Relaxed crystal structures

Zr4BN3 (C2/m), no spin, relaxed in r2SCAN:
{"group": "C2/m", "cell": {"a": 10.935, "b": 3.297, "c": 5.713, "beta": 99.89}, "sites": [["Zr", "4i", 0.1238, 0, 0.3753], ["Zr", "4i", 0.3731, 0, 0.1269], ["B", "2a", 0, 0, 0], ["N", "4i", 0.7476, 0, 0.2545], ["N", "2d", 0, 0.5, 0.5]]}
